Relaxed structures from a DFT study of As on N's site in YAl3N4 (Cm)

They can include metastable forms and reference structures, such as a clean host or a free molecule. Learned potentials proposed many of the starting structures, and made any amorphous part.

A periodic cell (Al27AsN35Y9), relaxed in r2SCAN:
72
Lattice="0 -9.8123 0 9.1326 0 5.0285 -8.6343 -4.9061 5.0669" pbc="T T T"
N 0.035 -8.108 1.339
N 0.031 -1.706 1.337
N 0.111 -4.908 1.392
Al 1.822 -4.906 2.119
Al 1.675 -7.944 2.168
Al 1.672 -1.867 2.168
Al -1.394 -8.16 2.493
Al -1.38 -4.907 2.494
Al -1.395 -1.653 2.494
N -1.233 -9.812 3.439
N 4.728 -4.907 3.445
N 4.881 -8.13 3.511
N -1.302 -6.535 3.511
N -1.303 -3.28 3.511
N 4.882 -1.684 3.511
N -4.657 -6.57 3.827
N -4.656 -3.236 3.827
N -4.639 -9.809 3.936
N 1.193 -8.125 3.997
N 1.226 -4.905 3.991
N 1.189 -1.686 3.998
Al -5.52 -4.904 4.09
Al -5.528 -11.438 4.426
Al -5.528 -8.182 4.427
Al 0.354 -9.812 4.476
Al 0.319 -6.524 4.539
Al 6.338 -4.906 4.467
Al 0.317 -3.289 4.538
Al 6.432 -8.133 4.561
Al 6.431 -1.681 4.562
Y 3.214 -8.203 4.928
Y 3.212 -1.61 4.926
Y -2.722 -9.813 5.046
Y 3.188 -4.908 5.021
Y -2.833 -13.132 5.111
Y -2.831 -6.495 5.11
Y -8.485 -4.907 5.117
N 3.351 -9.814 6.319
N 3.365 -6.593 6.297
N 3.364 -3.222 6.297
N -2.571 -11.457 6.388
N -2.571 -8.17 6.388
N -2.308 -4.908 6.421
N 0.087 -9.812 6.5
N 6.038 -8.186 6.51
N 0.14 -6.582 6.526
As -5.686 -4.906 6.512
N 6.013 -4.905 6.473
N 0.14 -3.231 6.526
N 6.038 -1.626 6.51
N -5.844 -11.388 6.563
N -5.845 -8.235 6.565
Al 5.073 -6.579 7.048
Al 5.071 -3.231 7.047
Al -0.861 -11.449 7.133
Al 5.049 -9.812 7.094
Al -0.861 -8.176 7.133
Al -0.661 -4.906 7.178
Al 1.873 -9.813 7.439
Al 1.881 -6.601 7.41
Al 1.879 -3.212 7.411
Al -4.013 -11.443 7.54
Al -4.013 -8.183 7.54
Al -3.484 -4.907 7.793
N 1.932 -4.907 8.291
N 2.006 -11.432 8.446
N 2.007 -8.193 8.446
N -1.381 -11.414 9.012
N -1.38 -8.211 9.012
N -1.367 -4.907 9.053
Y 0.524 -11.402 10.069
Y 0.525 -8.227 10.069

A periodic cell (Al27AsN35Y9, charge +2), relaxed in r2SCAN:
72
Lattice="0 -9.8123 0 9.1326 0 5.0285 -8.6343 -4.9061 5.0669" pbc="T T T"
Y 0.037 -9.815 0.105
N 0.104 -8.137 1.371
N 0.148 -4.908 1.397
N 0.101 -1.68 1.37
Al 1.859 -4.905 2.123
Al 1.73 -7.897 2.206
Al 1.728 -1.913 2.204
Al -1.352 -8.155 2.524
Al -1.364 -4.907 2.475
Al -1.353 -1.659 2.524
Al 5.343 -9.812 2.978
N 4.764 -4.906 3.431
N -1.228 -9.812 3.456
N -1.284 -6.51 3.505
N -1.286 -3.303 3.504
N 4.884 -8.106 3.574
N 4.885 -1.706 3.574
N -4.666 -6.564 3.836
N -4.662 -3.241 3.837
N -4.603 -9.809 3.952
N 1.205 -8.117 4.013
Al -5.582 -4.903 4.043
N 1.264 -4.905 3.995
N 1.203 -1.693 4.011
Al -5.508 -11.425 4.436
Al -5.509 -8.196 4.436
Al 0.368 -9.812 4.479
Al 0.335 -6.511 4.512
Al 6.364 -4.905 4.463
Al 0.336 -3.301 4.51
Al 6.423 -8.031 4.592
Al 6.424 -1.781 4.592
Y 3.211 -8.203 4.959
Y 3.232 -4.91 5.009
Y 3.209 -1.616 4.959
Y -8.571 -11.408 5.065
Y -2.7 -9.813 5.085
Y -8.572 -8.221 5.064
Y -2.834 -6.482 5.094
Y -2.83 -3.33 5.097
N 3.376 -9.817 6.342
N 3.38 -6.578 6.322
N -3.787 -4.906 6.304
N 3.381 -3.242 6.323
N -2.564 -11.502 6.391
N -2.565 -8.123 6.389
N 0.094 -9.812 6.496
N 6.086 -8.184 6.514
N 0.103 -6.572 6.497
As -5.683 -4.905 6.489
N 6.03 -4.906 6.464
N 0.102 -3.241 6.497
N 6.088 -1.627 6.515
N -5.808 -11.381 6.564
N -5.809 -8.241 6.564
Al -0.858 -11.434 7.137
Al 5.079 -9.812 7.113
Al -0.859 -8.189 7.136
Al 5.098 -6.574 7.053
Al 5.1 -3.238 7.055
Al 1.903 -12.958 7.396
Al 1.881 -9.813 7.446
Al 1.904 -6.666 7.397
Al -0.147 -4.907 7.358
Al -4.005 -11.449 7.544
Al -4.005 -8.175 7.543
N 1.743 -4.906 8.24
N 2.014 -11.422 8.453
N 2.016 -8.205 8.452
N -1.441 -4.906 8.848
N -1.337 -11.402 9.015
N -1.337 -8.221 9.014

A periodic cell (Al27AsN35Y9, charge +2, atomic moments summing to 1.3 μB), relaxed in r2SCAN:
72
Lattice="0 -9.8123 0 9.1326 0 5.0285 -8.6343 -4.9061 5.0669" pbc="T T T"
N 0.08 -8.15 1.33
N 0.071 -1.658 1.328
N 0.139 -4.898 1.373
Al 1.827 -4.904 2.131
Al 1.629 -7.868 2.245
Al 1.62 -1.953 2.233
Al -1.381 -8.173 2.492
Al -1.366 -4.906 2.467
Al -1.386 -1.634 2.494
N -1.225 -9.811 3.439
N 4.725 -4.901 3.435
N 4.858 -8.124 3.5
N -1.266 -6.536 3.47
N -1.27 -3.272 3.474
N 4.845 -1.672 3.488
N -4.65 -6.574 3.841
N -4.635 -9.816 3.944
N -4.661 -3.255 3.851
N 1.192 -8.124 4.031
Al -5.523 -4.923 4.029
N 1.24 -4.903 3.989
N 1.196 -1.682 4.019
Al -5.528 -11.44 4.411
Al -5.524 -8.188 4.406
Al 0.35 -9.809 4.5
Al 0.323 -6.512 4.544
Al 6.333 -4.904 4.465
Al 0.325 -3.299 4.546
Al 6.397 -8.073 4.582
Al 6.391 -1.728 4.58
Y 3.215 -8.203 4.959
Y 3.201 -4.912 5.03
Y 3.213 -1.625 4.966
Y -2.795 -13.103 5.072
Y -2.715 -9.813 5.054
Y -2.791 -6.519 5.067
N 3.357 -9.82 6.335
N 3.367 -6.587 6.323
N 3.369 -3.241 6.33
N -2.567 -11.461 6.387
N -2.57 -8.162 6.383
N -2.364 -4.905 6.38
N 0.087 -9.812 6.504
N 6.051 -8.186 6.509
N 0.126 -6.573 6.519
As -5.695 -4.885 6.487
N 6.021 -4.908 6.472
N 0.129 -3.24 6.519
N 6.047 -1.633 6.511
N -5.837 -11.42 6.562
N -5.834 -8.201 6.561
Al 5.083 -6.577 7.05
Al -0.862 -11.443 7.13
Al 5.051 -9.814 7.105
Al -0.866 -8.18 7.126
Al -0.673 -4.908 7.109
Al 5.083 -3.248 7.053
Al 1.867 -9.818 7.442
Al 1.867 -6.609 7.409
Al 1.868 -3.218 7.416
Al -4.001 -11.437 7.536
Al -4.004 -8.18 7.531
Al -3.252 -4.896 7.94
N 1.894 -4.915 8.319
N 1.996 -11.439 8.448
N 1.998 -8.199 8.446
N -1.38 -11.41 9.014
N -1.392 -8.204 9.011
N -1.486 -4.905 8.999
Y 0.528 -11.403 10.065
Y 0.522 -8.216 10.056
Y 0.511 -4.901 10.066

A periodic cell (Al27AsN35Y9, charge +4), relaxed in r2SCAN:
72
Lattice="0 -9.8123 0 9.1326 0 5.0285 -8.6343 -4.9061 5.0669" pbc="T T T"
Y -0.022 -9.817 0.069
N 0.135 -8.164 1.37
N 0.176 -4.906 1.394
N 0.122 -1.656 1.368
Al 1.855 -4.909 2.154
Al 1.646 -7.842 2.297
Al 1.629 -1.984 2.298
Al -1.351 -8.179 2.518
Al -1.352 -4.902 2.457
Al -1.356 -1.644 2.526
Al 5.334 -9.813 3.033
N 4.756 -4.901 3.41
N -1.221 -9.813 3.465
N -1.254 -6.523 3.48
N -1.268 -3.301 3.495
N 4.863 -8.11 3.563
N 4.862 -1.699 3.574
N -4.619 -6.561 3.839
N -4.635 -3.249 3.843
Al -5.58 -4.912 3.858
N -4.612 -9.81 3.953
N 1.276 -4.906 4.007
N 1.21 -11.499 4.062
N 1.221 -8.13 4.062
Al -5.504 -11.436 4.389
Al -5.499 -8.181 4.386
Al 0.358 -9.812 4.52
Al 0.344 -6.508 4.532
Al 6.365 -4.904 4.45
Al 0.332 -3.311 4.539
Al 6.413 -8.019 4.581
Al 6.412 -1.791 4.589
Y 3.235 -8.188 5.014
Y 3.253 -4.909 5.024
Y 3.223 -1.631 5.012
Y -8.574 -11.413 5.06
Y -2.71 -9.807 5.087
Y -8.574 -8.215 5.052
Y -2.772 -6.457 5.073
Y -2.795 -3.337 5.087
As -5.582 -4.916 6.315
N -3.816 -4.916 6.343
N -2.572 -11.516 6.377
N 3.381 -9.817 6.363
N -2.575 -8.09 6.372
N 3.389 -6.55 6.375
N 3.386 -3.268 6.376
N 0.079 -9.809 6.505
N 6.097 -8.188 6.499
N 0.081 -6.568 6.484
N 6.049 -4.904 6.456
N 0.082 -3.243 6.492
N 6.099 -1.629 6.508
N -5.804 -11.458 6.58
N -5.807 -8.155 6.581
Al 5.136 -6.574 7.049
Al -0.868 -11.431 7.133
Al 5.089 -9.814 7.115
Al -0.872 -8.187 7.13
Al 5.132 -3.24 7.053
Al -0.164 -4.907 7.347
Al 1.864 -12.954 7.392
Al 1.868 -9.812 7.449
Al 1.863 -6.672 7.385
Al -3.994 -11.451 7.546
Al -3.994 -8.16 7.547
N 1.708 -4.909 8.232
N 2.002 -11.425 8.45
N 2.008 -8.198 8.447
N -1.469 -4.907 8.829
N -1.344 -11.403 9.007
N -1.345 -8.216 9.004

A periodic cell (Al27AsN35Y9, charge -2), relaxed in r2SCAN:
72
Lattice="0 -9.8123 0 9.1326 0 5.0285 -8.6343 -4.9061 5.0669" pbc="T T T"
Y 0.226 -0.084 0.129
N 0.039 -8.182 1.403
N -0.012 -5.046 1.392
N 0.055 -1.776 1.403
N 2.8 -6.53 1.552
Al 1.753 -4.943 2.044
Al 1.686 -7.998 2.22
Al 1.812 -2.125 2.204
Al -1.432 -8.178 2.524
Al -1.433 -4.954 2.534
Al -1.355 -1.674 2.568
Al 4.651 -3.186 2.784
N -1.308 -9.806 3.498
N 4.934 -8.11 3.531
N 4.866 -4.971 3.503
N -1.391 -6.586 3.579
N -1.351 -3.327 3.553
N 5.061 -1.539 3.679
N -4.691 -6.594 3.775
N -4.687 -3.248 3.804
N -4.626 -9.828 3.864
N 1.055 -11.483 4.027
N 1.18 -8.145 4.042
N 1.128 -4.942 3.957
Al -5.528 -4.926 4.067
Al -5.623 -8.231 4.264
Al -5.522 -11.423 4.354
Al 0.298 -9.819 4.501
Al 6.427 -4.91 4.53
Al 6.482 -8.118 4.583
Al 0.261 -6.543 4.552
Al 0.275 -3.299 4.55
Al 6.566 -1.647 4.676
Y 3.166 -1.627 4.775
Y 3.238 -8.177 4.927
Y 3.155 -4.806 4.854
Y -8.569 -11.505 5.043
Y -2.881 -13.131 5.126
Y -2.794 -9.736 5.121
Y -8.462 -8.294 5.084
Y -2.939 -6.481 5.197
N -6.274 -8.434 6.012
N 3.351 -6.499 6.216
N 3.355 -9.824 6.263
N 3.37 -3.193 6.252
N -2.565 -11.447 6.372
N -2.276 -4.874 6.441
N 0.153 -13.034 6.541
N 0.031 -9.799 6.5
N 6.027 -8.176 6.495
N -2.636 -8.113 6.518
N 0.109 -6.554 6.517
As -5.648 -4.994 6.537
N 6.01 -4.905 6.504
N 6.092 -1.63 6.574
Al 5.039 -6.551 7.008
Al 5.066 -3.225 7.021
Al -0.856 -11.441 7.129
Al 5.051 -9.843 7.054
Al -0.873 -8.147 7.199
Al -0.625 -4.88 7.203
Al 1.842 -9.805 7.349
Al 1.865 -6.559 7.329
Al 1.907 -3.199 7.383
Al -3.967 -11.44 7.576
Al -3.372 -4.872 7.87
N 1.937 -8.171 8.25
N 1.922 -4.891 8.288
N 2.005 -11.401 8.406
N -1.32 -11.423 9.022
N -1.257 -14.663 9.093
N -1.314 -8.198 9.078

A periodic cell (Al27AsN35Y9, charge -1, atomic moments summing to 0.5 μB), relaxed in r2SCAN:
72
Lattice="0 -9.8123 0 9.1326 0 5.0285 -8.6343 -4.9061 5.0669" pbc="T T T"
N -0.043 -1.708 1.331
N 0.03 -8.153 1.394
N -0.007 -5.01 1.388
Al 1.741 -4.923 2.062
Al 1.644 -1.963 2.138
Al 1.679 -7.977 2.207
Al -1.427 -8.171 2.526
Al -1.436 -4.943 2.528
Al -1.41 -1.659 2.541
Al 4.89 -3.25 2.809
N -1.293 -9.812 3.488
N 4.918 -8.119 3.53
N 4.867 -4.992 3.508
N -1.339 -3.305 3.53
N -1.376 -6.566 3.571
N 5.041 -1.578 3.636
N -4.701 -6.594 3.802
N -4.683 -3.249 3.823
N -4.654 -9.811 3.901
N 1.177 -8.139 4.027
N 1.162 -4.928 3.956
N 1.103 -1.687 3.97
Al -5.532 -4.923 4.085
Al -5.527 -11.431 4.386
Al -5.627 -8.21 4.35
Al 0.316 -9.821 4.484
Al 0.276 -6.536 4.547
Al 0.288 -3.301 4.529
Al 6.462 -8.116 4.59
Al 6.428 -4.947 4.551
Al 6.549 -1.648 4.673
Y 3.191 -1.639 4.792
Y 3.224 -8.197 4.925
Y 3.175 -4.851 4.897
Y -8.57 -11.478 5.044
Y -2.861 -13.137 5.116
Y -2.78 -9.767 5.101
Y -8.508 -8.276 5.078
Y -8.456 -4.923 5.138
Y -2.923 -6.507 5.183
N -6.254 -8.315 6.175
N 3.357 -6.538 6.237
N 3.351 -9.845 6.263
N 3.362 -3.208 6.257
N -2.563 -11.46 6.376
N -2.279 -4.895 6.422
N 0.069 -9.825 6.49
N 6.023 -8.183 6.51
N -2.553 -8.149 6.477
N 0.136 -6.563 6.519
As -5.661 -4.967 6.544
N 6 -4.911 6.509
N 0.154 -3.228 6.517
N -5.845 -11.409 6.595
N 6.047 -1.629 6.565
Al 5.04 -6.568 7.035
Al 5.049 -3.232 7.038
Al -0.851 -11.454 7.128
Al 5.031 -9.831 7.076
Al -0.812 -8.171 7.17
Al -0.627 -4.893 7.177
Al 1.863 -9.824 7.371
Al 1.88 -6.579 7.354
Al 1.899 -3.206 7.385
Al -3.977 -11.456 7.562
Al -3.353 -4.877 7.866
N 1.943 -8.193 8.307
N 1.927 -4.899 8.282
N 2.011 -11.42 8.417
N -1.321 -11.438 9.022
N -1.311 -14.673 9.066
N -1.352 -8.216 9.058

A periodic cell (Al27AsN35Y9, charge +1, atomic moments summing to 0.6 μB), relaxed in r2SCAN:
72
Lattice="0 -9.8123 0 9.1326 0 5.0285 -8.6343 -4.9061 5.0669" pbc="T T T"
N 0.078 -8.147 1.336
N 0.059 -1.682 1.33
N 0.121 -4.912 1.389
Al 1.828 -4.901 2.124
Al 1.682 -7.888 2.207
Al 1.671 -1.912 2.196
Al -1.374 -8.167 2.496
Al -1.376 -4.904 2.483
Al -1.38 -1.647 2.497
N -1.225 -9.811 3.438
N 4.733 -4.901 3.448
N 4.864 -8.118 3.507
N -1.279 -6.537 3.488
N -1.286 -3.278 3.496
N 4.862 -1.682 3.502
N -4.662 -3.234 3.845
N -4.628 -9.804 3.944
N 7.159 -9.807 3.946
N -4.657 -6.56 3.854
N 1.196 -8.117 4.015
N 1.235 -4.902 3.993
N 1.189 -1.688 4.01
Al -5.526 -4.899 4.092
Al -5.525 -11.426 4.428
Al -5.525 -8.184 4.436
Al 0.359 -9.81 4.484
Al 0.326 -6.514 4.538
Al 6.34 -4.901 4.473
Al 0.322 -3.291 4.539
Al 6.401 -8.072 4.585
Al 6.402 -1.729 4.587
Y 3.204 -1.611 4.946
Y -8.596 -11.41 5.048
Y 3.21 -8.192 4.953
Y 3.196 -4.904 5.026
Y -2.816 -13.106 5.086
Y -2.712 -9.809 5.055
Y -2.803 -6.512 5.082
Y -8.608 -4.914 5.066
N 3.358 -9.81 6.328
N 3.366 -6.578 6.322
N 3.36 -3.225 6.316
N -2.567 -11.455 6.394
N -2.567 -8.163 6.392
N -2.362 -4.904 6.395
N 0.09 -9.807 6.504
N 6.048 -8.174 6.516
N 0.13 -6.568 6.526
As -5.766 -4.905 6.533
N 6.014 -4.901 6.479
N 0.13 -3.235 6.528
N 6.044 -1.628 6.517
N -5.838 -11.378 6.564
N -5.84 -8.238 6.562
Al -0.86 -11.44 7.137
Al 5.053 -9.808 7.106
Al -0.861 -8.175 7.137
Al 5.074 -6.565 7.064
Al -0.674 -4.901 7.125
Al 5.069 -3.234 7.06
Al 1.875 -9.808 7.445
Al 1.876 -6.594 7.422
Al 1.874 -3.209 7.423
Al -4.015 -11.429 7.535
Al -4.015 -8.186 7.532
Al -3.271 -4.899 7.943
N 1.905 -4.902 8.33
N 2.007 -8.188 8.45
N 2.004 -11.424 8.451
N -1.371 -11.406 9.022
N -1.376 -8.207 9.02
Y 0.535 -8.229 10.072

A periodic cell (Al27AsN35Y9, charge +3, atomic moments summing to 0.7 μB), relaxed in r2SCAN:
72
Lattice="0 -9.8123 0 9.1326 0 5.0285 -8.6343 -4.9061 5.0669" pbc="T T T"
Y 0.004 -9.818 0.084
N 0.123 -8.153 1.365
N 0.165 -4.909 1.389
N 0.119 -1.67 1.365
Al 1.861 -4.908 2.131
Al 1.685 -7.863 2.25
Al 1.682 -1.953 2.25
Al -1.348 -8.167 2.516
Al -1.354 -4.908 2.46
Al -1.349 -1.653 2.519
Al 5.342 -9.813 3.002
N 4.769 -4.906 3.414
N -1.22 -9.814 3.456
N -1.269 -6.518 3.49
N -1.272 -3.304 3.494
N 4.876 -8.109 3.561
N 4.877 -1.704 3.566
N -4.64 -6.564 3.832
N -4.642 -3.246 3.834
N -4.605 -9.811 3.947
N 1.218 -8.126 4.032
Al -5.576 -4.908 3.951
N 1.272 -4.908 3.994
N 1.212 -1.689 4.032
Al -5.501 -11.433 4.408
Al -5.5 -8.189 4.41
Al 0.366 -9.813 4.496
Al 0.343 -6.511 4.516
Al 6.37 -4.907 4.453
Al 0.341 -3.307 4.518
Al 6.418 -8.022 4.582
Al 6.419 -1.792 4.586
Y 3.228 -8.201 4.982
Y 3.248 -4.91 5.01
Y 3.224 -1.623 4.982
Y -8.569 -11.409 5.058
Y -2.702 -9.81 5.081
Y -8.567 -8.221 5.054
Y -2.805 -6.472 5.079
Y -2.81 -3.337 5.086
N 3.386 -6.567 6.338
N -3.82 -4.911 6.321
N 3.386 -3.255 6.34
N -2.563 -11.513 6.375
N 3.384 -9.819 6.35
N -2.566 -8.107 6.375
As -5.64 -4.909 6.396
N 0.089 -9.813 6.495
N 6.097 -8.187 6.502
N 0.096 -6.57 6.484
N 6.044 -4.906 6.456
N 0.097 -3.248 6.488
N 6.101 -1.63 6.506
N -5.803 -11.418 6.569
N -5.806 -8.206 6.568
Al 5.117 -6.574 7.044
Al 5.117 -3.24 7.047
Al -0.858 -11.437 7.128
Al 5.09 -9.815 7.109
Al -0.86 -8.189 7.128
Al 1.89 -12.958 7.388
Al 1.88 -9.815 7.443
Al 1.889 -6.67 7.386
Al -0.152 -4.91 7.35
Al -3.994 -11.451 7.538
Al -3.996 -8.171 7.54
N 1.73 -4.909 8.234
N 2.014 -11.426 8.447
N 2.017 -8.203 8.445
N -1.455 -4.907 8.834
N -1.336 -11.404 9.003
N -1.336 -8.221 9.003

A periodic cell (Al27AsN35Y9), relaxed in r2SCAN:
72
Lattice="0 -9.8123 0 9.1326 0 5.0285 -8.6343 -4.9061 5.0669" pbc="T T T"
Y 0.085 -9.813 0.106
N 0.156 -4.908 1.321
N 0.138 -8.124 1.353
N 0.137 -1.691 1.353
Al 1.814 -8.129 2.105
Al 1.846 -4.906 2.078
Al 1.814 -1.682 2.106
Al -1.335 -8.181 2.439
Al -1.336 -1.634 2.439
Al 4.317 -9.817 2.504
Al -1.291 -4.908 2.478
N -1.211 -9.813 3.424
N -1.168 -6.56 3.415
N 4.712 -4.911 3.402
N -1.169 -3.255 3.416
N 4.668 -8.194 3.476
N 4.662 -1.63 3.477
N -4.793 -6.539 3.892
N 1.257 -4.903 3.941
N -4.793 -3.27 3.894
N -4.589 -9.81 4.021
N 1.278 -8.178 3.952
N 1.278 -1.629 3.953
Al 6.33 -8.207 4.445
Al 6.312 -4.905 4.423
Al 6.328 -1.602 4.444
Al -5.555 -11.41 4.512
Al 0.4 -9.81 4.454
Al -5.557 -8.213 4.512
Al 0.397 -6.542 4.498
Al -5.564 -4.905 4.468
Al 0.397 -3.266 4.498
Y -2.819 -12.872 4.794
Y -2.82 -6.765 4.787
Y 3.192 -4.905 4.987
Y 3.177 -11.431 5.077
Y -2.646 -9.816 5.108
Y 3.177 -8.189 5.075
N 3.391 -6.521 6.337
N 3.393 -3.29 6.338
N -2.551 -11.482 6.402
N 3.364 -9.809 6.442
N -2.552 -8.151 6.4
As -2.395 -4.917 6.373
N -5.811 -11.45 6.538
N 0.091 -9.812 6.498
N -5.811 -8.175 6.538
N 6.028 -8.174 6.519
N 0.3 -6.614 6.535
N -5.962 -4.905 6.516
N 6.055 -4.905 6.501
N 0.299 -3.197 6.538
N 6.029 -1.634 6.518
Al -0.841 -11.489 7.124
Al -0.842 -8.134 7.122
Al 5.064 -6.526 7.057
Al 5.065 -3.282 7.059
Al 5.072 -9.81 7.162
Al -0.284 -4.905 7.307
Al -4.026 -11.476 7.517
Al 1.847 -9.813 7.498
Al -4.028 -8.158 7.516
Al 1.996 -6.607 7.521
Al 1.996 -3.209 7.522
N 1.882 -4.908 8.411
N 2.001 -11.408 8.509
N 2 -8.218 8.511
N -1.458 -11.46 8.989
N -1.459 -8.159 8.987
N -1.316 -14.715 9.091
Y 0.462 -11.442 10.072
Y 0.46 -8.184 10.072

A periodic cell (Al27AsN35Y9, charge +2), relaxed in r2SCAN:
72
Lattice="0 -9.8123 0 9.1326 0 5.0285 -8.6343 -4.9061 5.0669" pbc="T T T"
Y -0.035 -3.301 0.024
Y -0.042 -9.857 0.072
Y -0.051 -6.633 0.072
N 0.158 -4.958 1.342
N 0.406 -1.683 1.295
N 0.073 -8.257 1.459
Al 2.084 -1.668 2.011
Al 1.851 -4.944 2.081
Al 1.781 -8.209 2.152
Al 4.386 -9.692 2.51
Al -1.303 -4.929 2.471
Al -1.411 -8.266 2.553
Al -0.358 -1.651 2.88
N 4.84 -4.935 3.195
N 4.634 -1.551 3.346
N -0.999 -3.306 3.431
N 4.642 -8.131 3.549
N -1.264 -6.58 3.488
N -1.238 -9.944 3.623
N -4.833 -3.29 3.772
Y -2.863 -12.146 3.887
N 1.226 -11.436 3.956
N -4.5 -9.944 4.048
N 1.26 -8.195 4.037
N -4.622 -6.567 4.008
N 1.32 -4.993 3.969
N 7.164 -3.241 3.95
Al 6.36 -4.933 4.387
Al -5.624 -11.476 4.519
Al -5.476 -8.232 4.506
Al 6.295 -8.209 4.506
Al 0.382 -6.568 4.507
Al -5.543 -4.904 4.492
Al 6.245 -1.63 4.478
Al 0.471 -3.417 4.641
Al 0.401 -9.753 4.655
Y 3.3 -5.068 4.88
Y 3.205 -11.462 5.069
Y -2.723 -6.248 5.063
Y 3.166 -8.204 5.167
Y -2.643 -9.734 5.391
As -2.572 -3.921 6.095
N 3.19 -3.438 6.191
N -2.542 -11.85 6.291
N -2.527 -7.913 6.379
N 3.374 -6.531 6.434
N 5.679 -1.734 6.378
N -5.851 -14.682 6.535
N -5.851 -11.512 6.537
N 3.245 -9.86 6.467
N 5.992 -8.257 6.545
N -5.735 -8.243 6.522
N 6.016 -4.955 6.46
N -0.023 -9.802 6.585
N 0.148 -6.514 6.555
N 0.275 -3.243 6.604
Al 4.866 -3.424 6.899
Al 4.991 -9.884 7.13
Al -0.785 -11.553 7.185
Al -0.864 -8.053 7.195
Al 5.077 -6.586 7.158
Al -0.586 -4.85 7.246
Al -4.093 -11.552 7.462
Al -4.02 -8.109 7.475
Al 1.795 -9.832 7.576
Al 1.923 -6.55 7.562
Al 1.974 -3.3 7.566
N 1.927 -11.455 8.539
N 2.013 -8.211 8.539
N 1.938 -4.934 8.546
N -1.437 -11.503 8.989
N -1.449 -4.928 8.999

A periodic cell (Al27AsN35Y9, charge +4), relaxed in r2SCAN:
72
Lattice="0 -9.8123 0 9.1326 0 5.0285 -8.6343 -4.9061 5.0669" pbc="T T T"
Y -0.03 -3.214 0.04
Y 0.124 -9.762 0.152
N 0.127 -8.013 1.306
N 0.109 -4.878 1.339
N 0.038 -1.622 1.447
Al 1.765 -8.025 2.092
Al 1.792 -4.899 2.091
Al 1.728 -1.649 2.142
Al 4.095 -9.727 2.413
Al -1.244 -8.11 2.425
Al -1.44 -11.393 2.53
Al -1.347 -4.848 2.459
N 4.775 -4.896 3.242
N 4.846 -1.52 3.222
N 4.665 -8.274 3.394
N -1.295 -9.705 3.509
N -1.272 -6.423 3.535
N -1.284 -3.214 3.522
N -4.882 -6.463 3.824
N 1.21 -8.125 3.928
N 1.258 -4.857 3.949
N 1.355 -11.396 4.018
N -4.587 -3.262 3.989
N -4.489 -9.666 4.094
Y -3.035 -7.405 4.267
Al 6.343 -8.184 4.449
Al 6.336 -4.861 4.387
Al -5.61 -4.833 4.387
Al -5.455 -11.409 4.521
Al 0.392 -9.778 4.463
Al -5.68 -8.195 4.507
Al 0.369 -6.476 4.528
Al 0.403 -3.224 4.49
Al 6.471 -1.565 4.561
Y 3.23 -4.816 4.914
Y 3.383 -11.371 5.025
Y 3.126 -8.152 5.022
Y -2.683 -3.727 5.097
Y -2.551 -9.987 5.319
N 3.371 -6.455 6.23
N -2.584 -11.806 6.348
N 3.401 -3.215 6.331
N -6.067 -14.661 6.439
N 3.363 -9.771 6.412
N -2.53 -7.904 6.378
N 6.039 -4.819 6.434
N -5.818 -11.409 6.533
N 5.989 -11.368 6.497
N -0.013 -9.857 6.494
N -5.886 -8.124 6.519
N 0.33 -6.607 6.525
N 0.16 -3.293 6.508
N 6.037 -8.074 6.612
As -2.507 -6.081 6.844
Al 5.03 -6.387 6.929
Al -0.883 -11.6 7.143
Al 5.085 -3.222 7.125
Al 5.069 -9.727 7.188
Al -0.692 -8.142 7.173
Al 1.945 -12.981 7.445
Al -4.156 -8.206 7.397
Al -0.168 -4.964 7.416
Al -4.072 -11.53 7.462
Al 1.853 -9.833 7.477
Al 2.051 -6.578 7.497
N 1.825 -4.86 8.358
N 2.082 -11.413 8.485
N 1.931 -8.212 8.47
N -1.49 -11.452 8.97
N -1.418 -8.117 8.984
N -1.285 -14.661 9.08
Y 0.477 -11.357 9.997

A periodic cell (Al27AsN35Y9, charge -2), relaxed in r2SCAN:
72
Lattice="0 -9.8123 0 9.1326 0 5.0285 -8.6343 -4.9061 5.0669" pbc="T T T"
Y 0.188 -9.811 0.111
N 0.12 -8.117 1.37
N 0.175 -4.905 1.354
N 0.13 -1.685 1.38
Al 1.823 -8.186 2.113
Al 1.875 -4.902 2.099
Al 1.833 -1.603 2.13
Al -1.327 -8.167 2.472
Al -1.32 -4.907 2.453
Al -1.321 -1.644 2.478
Al 4.069 -9.823 2.753
N -1.209 -9.809 3.446
N -1.19 -6.516 3.431
N 4.779 -4.914 3.387
N -1.193 -3.299 3.431
N 4.779 -8.032 3.572
N 4.785 -1.809 3.59
N -4.727 -6.545 3.881
N -4.728 -3.26 3.879
N -4.602 -9.81 4.015
N 1.191 -8.129 3.96
N 1.304 -4.904 3.968
N 1.18 -1.681 3.974
N 7.354 -9.812 4.08
Al -5.563 -4.902 4.389
Al 6.369 -4.907 4.421
Al -5.532 -11.433 4.492
Al 0.408 -9.811 4.458
Al -5.53 -8.188 4.494
Al 6.385 -8.178 4.498
Al 0.391 -6.515 4.5
Al 0.387 -3.297 4.503
Al 6.388 -1.642 4.507
Y -2.793 -12.943 4.865
Y -2.791 -6.701 4.859
Y 3.151 -11.395 4.983
Y 3.154 -8.226 4.983
Y 3.274 -4.904 4.991
Y -8.602 -11.435 5.063
Y -2.663 -9.817 5.089
Y -8.592 -8.18 5.072
N 3.389 -6.541 6.328
N -6.096 -4.889 6.254
N 3.387 -3.272 6.328
N -2.509 -11.464 6.39
N 3.394 -9.812 6.435
N -2.508 -8.173 6.397
N -5.794 -11.453 6.539
N 0.137 -9.813 6.511
N -5.791 -8.164 6.541
N 0.238 -6.593 6.527
N 6.051 -4.906 6.469
N 0.234 -3.226 6.527
N 6.064 -8.171 6.554
As -2.621 -4.914 6.565
N 6.07 -1.637 6.558
Al -0.811 -11.472 7.13
Al 5.084 -9.81 7.147
Al -0.809 -8.156 7.136
Al 5.058 -6.553 7.056
Al 5.059 -3.256 7.054
Al -0.404 -4.91 7.318
Al -3.97 -11.46 7.534
Al 1.898 -9.812 7.49
Al -3.969 -8.177 7.539
Al 1.961 -6.592 7.459
Al 1.959 -3.225 7.459
N 1.887 -4.908 8.332
N 2.02 -11.431 8.487
N 2.023 -8.196 8.489
N -1.364 -11.438 9
N -1.353 -8.19 9.008
